Relaxed structures from a DFT study of the aqueous cleavage of the Si-O bond of Si(CH3)(OH)2-OSiH3 (a cluster model of a low-k organosilicate) by HF with H3O⁺; 3 further explicit waters, its parts already together

They can include metastable forms and fragments. Learned potentials proposed many of the starting structures.

The reactants' complex (1 C, 1 F, 18 H, 7 O and 2 Si atoms, charge +1, singlet), relaxed in B3LYP-D4 in a continuum of water:
29
pbc="F F F"
C 1.375 -2.656 -1.178
Si 0.445 -1.723 0.098
O 1.429 -0.933 1.186
O -0.395 -0.505 -0.626
O -0.552 -2.71 0.926
Si -1.578 -2.944 2.196
F 2.273 2.352 -0.762
O 0.558 1.433 -2.168
O 1.257 1.685 1.326
O -1.285 1.696 0.685
O -1.465 3.071 -1.704
H 0.681 -3.139 -1.884
H 2.037 -1.982 -1.744
H 1.992 -3.439 -0.709
H 1.946 -1.432 1.838
H -0.866 0.166 -0.069
H -0.837 -2.802 3.472
H -2.132 -4.312 2.086
H -2.676 -1.948 2.147
H -2.263 2.962 -2.247
H -0.209 2.081 -2.096
H 0.248 0.61 -1.681
H 1.355 1.85 -1.575
H 1.739 2.011 0.433
H 1.396 0.688 1.363
H 0.265 1.795 1.167
H -1.998 1.819 1.331
H -1.26 4.02 -1.734
H -1.481 2.288 -0.079

The products' complex (1 C, 1 F, 18 H, 7 O and 2 Si atoms, charge +1, singlet), relaxed in B3LYP-D4 in a continuum of water:
29
pbc="F F F"
C -2.766 0.838 -2.196
Si -2.423 0.776 -0.399
O -2.5 -0.743 0.187
O -0.974 1.481 -0.069
O 1.108 0.21 -1.175
Si 1.672 0.448 -2.724
F -3.546 1.648 0.391
O -0.166 1.461 2.514
O 1.196 -1.816 0.409
O 3.493 -1.981 1.557
O -0.624 -1.198 2.126
H -3.722 0.341 -2.426
H -2.821 1.881 -2.546
H -1.966 0.325 -2.753
H 4.104 -2.546 1.056
H 0.366 0.766 -0.813
H 2.754 -0.542 -2.911
H 0.591 0.227 -3.714
H 2.198 1.827 -2.872
H -0.676 1.561 0.876
H 0.748 1.743 2.679
H -0.708 1.962 3.145
H -0.745 -1.759 2.908
H 2.117 -1.863 0.854
H 0.497 -1.613 1.126
H -1.908 -0.994 0.938
H 3.944 -1.124 1.626
H -0.433 -0.283 2.45
H 1.192 -1.033 -0.245

An intermediate (1 C, 1 F, 18 H, 7 O and 2 Si atoms, charge +1, singlet), relaxed in B3LYP-D4 in a continuum of water:
29
pbc="F F F"
C -2.764 0.628 0.422
Si -1.18 0.953 -0.493
O -0.479 -0.263 -1.439
O -0.234 0.089 1.029
O -0.214 2.247 -0.129
Si 0.151 3.696 -0.819
F -1.876 1.699 -1.862
O 2.511 0.365 0.876
O 1.867 -1.244 -1.102
O 1.457 -3.455 0.06
O -0.741 -2.539 1.423
H -2.826 -0.425 0.739
H -3.647 0.865 -0.188
H -2.796 1.244 1.336
H -0.702 -0.198 -2.381
H 0.744 0.221 1.056
H 0.677 3.515 -2.194
H 1.195 4.328 0.022
H -1.038 4.582 -0.864
H -0.412 -0.876 1.184
H 2.854 1.247 0.658
H 3.084 0.025 1.582
H 0.929 -0.868 -1.274
H 1.73 -2.178 -0.663
H 2.255 -0.646 -0.392
H 0.632 -3.259 0.569
H 1.23 -4.179 -0.545
H -0.811 -2.787 2.36
H -1.595 -2.788 1.032

An intermediate (1 C, 1 F, 18 H, 7 O and 2 Si atoms, charge +1, singlet), relaxed in B3LYP-D4 in a continuum of water:
29
pbc="F F F"
C -0.827 0.073 2.581
Si -1.415 0.556 0.892
O -2.232 1.965 0.584
O -0.758 -0.304 -0.458
O 0.151 1.704 0.679
Si 0.17 3.302 0.118
F -2.781 -0.428 0.799
O 1.595 -0.454 -1.455
O -1.473 -2.517 -1.37
O 1.097 -3.041 -2.225
O 2.412 0.576 0.953
H -1.511 -0.637 3.067
H 0.171 -0.391 2.518
H -0.729 0.966 3.218
H -3.19 1.887 0.469
H -1.149 -1.225 -0.786
H -0.484 4.197 1.092
H -0.462 3.382 -1.213
H 1.61 3.631 0.017
H 0.189 -0.225 -0.837
H 1.803 0.111 -2.216
H 1.069 1.264 0.859
H 1.539 -1.38 -1.801
H -0.595 -2.848 -1.685
H -1.77 -3.152 -0.698
H 1.195 -3.267 -3.164
H 1.597 -3.723 -1.748
H 2.351 0.043 0.127
H 2.427 -0.064 1.681

An intermediate (1 C, 1 F, 18 H, 7 O and 2 Si atoms, charge +1, singlet), relaxed in B3LYP-D4 in a continuum of water:
29
pbc="F F F"
C -0.039 -1.784 2.185
Si -1.234 -0.964 1.007
O -2.516 -0.022 1.542
O -0.94 -1.148 -0.696
O -0.238 0.544 0.907
Si -0.66 2.096 1.287
F -2.284 -2.353 0.88
O 1.577 1.923 -2.096
O 1.754 -1.996 -1.182
O 2.064 0.287 -0.063
O -0.71 0.682 -2.342
H -0.368 -2.777 2.521
H 0.947 -1.891 1.702
H 0.112 -1.143 3.068
H -3.34 -0.511 1.679
H -1.472 -1.858 -1.091
H -1.76 2.61 0.436
H 0.549 2.92 1.025
H -1.026 2.247 2.716
H 1.508 2.862 -1.855
H 2.131 1.893 -2.894
H 1.115 0.385 0.389
H -1.437 1.319 -2.215
H 0.779 -1.942 -1.098
H 2.016 -2.765 -0.651
H 2.04 0.931 -0.829
H 2.063 -0.648 -0.486
H 0.164 1.189 -2.248
H -0.793 -0.089 -1.597

An intermediate (1 C, 1 F, 18 H, 7 O and 2 Si atoms, charge +1, singlet), relaxed in B3LYP-D4 in a continuum of water:
29
pbc="F F F"
C -0.123 -1.634 2.524
Si -1.019 -1.179 0.966
O -2.055 0.138 0.916
O -0.413 -1.702 -0.516
O 0.366 0.306 0.7
Si 0.267 1.909 1.213
F -2.247 -2.333 1.021
O -2.316 1.362 -1.594
O 1.87 1.252 -2.236
O 2.745 -0.387 -0.18
O -0.339 0.002 -2.488
H -0.569 -2.514 3.009
H 0.935 -1.848 2.306
H -0.144 -0.793 3.235
H -2.969 -0.058 1.174
H -0.805 -2.533 -0.829
H -0.568 2.693 0.284
H 1.658 2.414 1.203
H -0.287 1.943 2.582
H -3.156 1.092 -1.998
H -2.329 0.985 -0.683
H 1.272 -0.014 0.405
H -1.126 0.608 -2.219
H 2.348 0.702 -1.574
H 2.418 1.24 -3.036
H 2.855 -1.327 -0.399
H 3.494 -0.163 0.397
H 0.542 0.538 -2.426
H -0.305 -0.702 -1.758
